Relaxed structures: Fm-3m CaF2(110) on P212121 Ag2GeO3(001)

3 cells of CaF2(110) on 2 of Ag2GeO3(001), with [1-1-2] along [010]; the film is strained by +4.3% and −1.0% in the plane and −1.2% along its normal. The learned potential PET-MAD placed the film on the substrate, for up to three pairs of terminations. DFT then relaxed up to 6 Å on each side of the interface, with the rest of the substrate held and the rest of the film rigid, and the same atoms of each slab alone.

The strained slab of Fm-3m CaF2(110) alone (30 Ca and 60 F atoms), relaxed in r2SCAN+rVV10:
90
Lattice="0 6.9306 0 -9.3033 0 0 0 0 30.24" pbc="T T F"
F -1.556 0.407 6.594
F -6.159 0.584 6.593
F -4.658 2.717 6.594
F -9.26 2.894 6.593
F -7.759 5.027 6.594
F -3.058 5.204 6.593
Ca -3.858 0.495 6.763
Ca -6.959 2.806 6.763
Ca -0.757 5.116 6.763
Ca -0.757 1.65 8.407
Ca -3.858 3.96 8.407
Ca -6.959 6.271 8.406
F -7.733 1.635 8.514
F -3.084 1.666 8.514
F -1.531 3.946 8.514
F -6.185 3.977 8.514
F -9.286 6.287 8.514
F -4.632 6.256 8.514
F -6.196 0.507 10.376
Ca -3.859 0.495 10.412
F -1.522 0.484 10.375
F -9.297 2.817 10.376
Ca -6.96 2.806 10.412
F -4.623 2.794 10.375
F -7.724 5.104 10.376
F -3.095 5.128 10.376
Ca -0.758 5.116 10.412
F -7.726 1.641 12.277
F -3.094 1.662 12.277
Ca -0.758 1.651 12.276
F -6.195 3.972 12.277
Ca -3.86 3.961 12.276
F -1.524 3.951 12.277
F -9.296 6.282 12.277
Ca -6.961 6.271 12.276
F -4.625 6.261 12.277
F -6.195 0.507 14.173
Ca -3.86 0.495 14.173
F -1.524 0.486 14.173
F -9.296 2.817 14.173
Ca -6.961 2.806 14.173
F -4.625 2.796 14.173
F -7.726 5.106 14.173
F -3.094 5.127 14.173
Ca -0.758 5.116 14.173
F -7.726 1.641 16.07
F -3.094 1.662 16.07
Ca -0.758 1.651 16.069
F -6.195 3.972 16.07
Ca -3.86 3.961 16.069
F -1.524 3.951 16.07
F -9.296 6.282 16.07
Ca -6.961 6.271 16.069
F -4.625 6.261 16.07
F -6.195 0.507 17.966
Ca -3.86 0.495 17.966
F -1.524 0.486 17.966
F -9.296 2.817 17.966
Ca -6.961 2.806 17.966
F -4.625 2.796 17.966
F -7.726 5.106 17.966
F -3.094 5.127 17.966
Ca -0.758 5.116 17.966
Ca -0.759 1.651 19.834
Ca -3.86 3.961 19.834
Ca -6.961 6.271 19.834
F -7.724 1.641 19.872
F -3.094 1.662 19.872
F -6.196 3.972 19.872
F -1.522 3.951 19.872
F -9.297 6.282 19.872
F -4.623 6.261 19.872
F -6.185 0.51 21.731
F -1.53 0.478 21.733
F -9.286 2.82 21.731
F -4.632 2.788 21.733
F -7.733 5.098 21.733
F -3.084 5.13 21.731
Ca -3.859 0.493 21.846
Ca -6.96 2.803 21.846
Ca -0.758 5.113 21.846
Ca -0.757 1.649 23.48
Ca -3.859 3.959 23.48
Ca -6.96 6.269 23.48
F -7.762 1.558 23.664
F -3.055 1.74 23.673
F -1.559 3.868 23.664
F -6.156 4.051 23.673
F -4.66 6.178 23.664
F -9.258 6.361 23.673
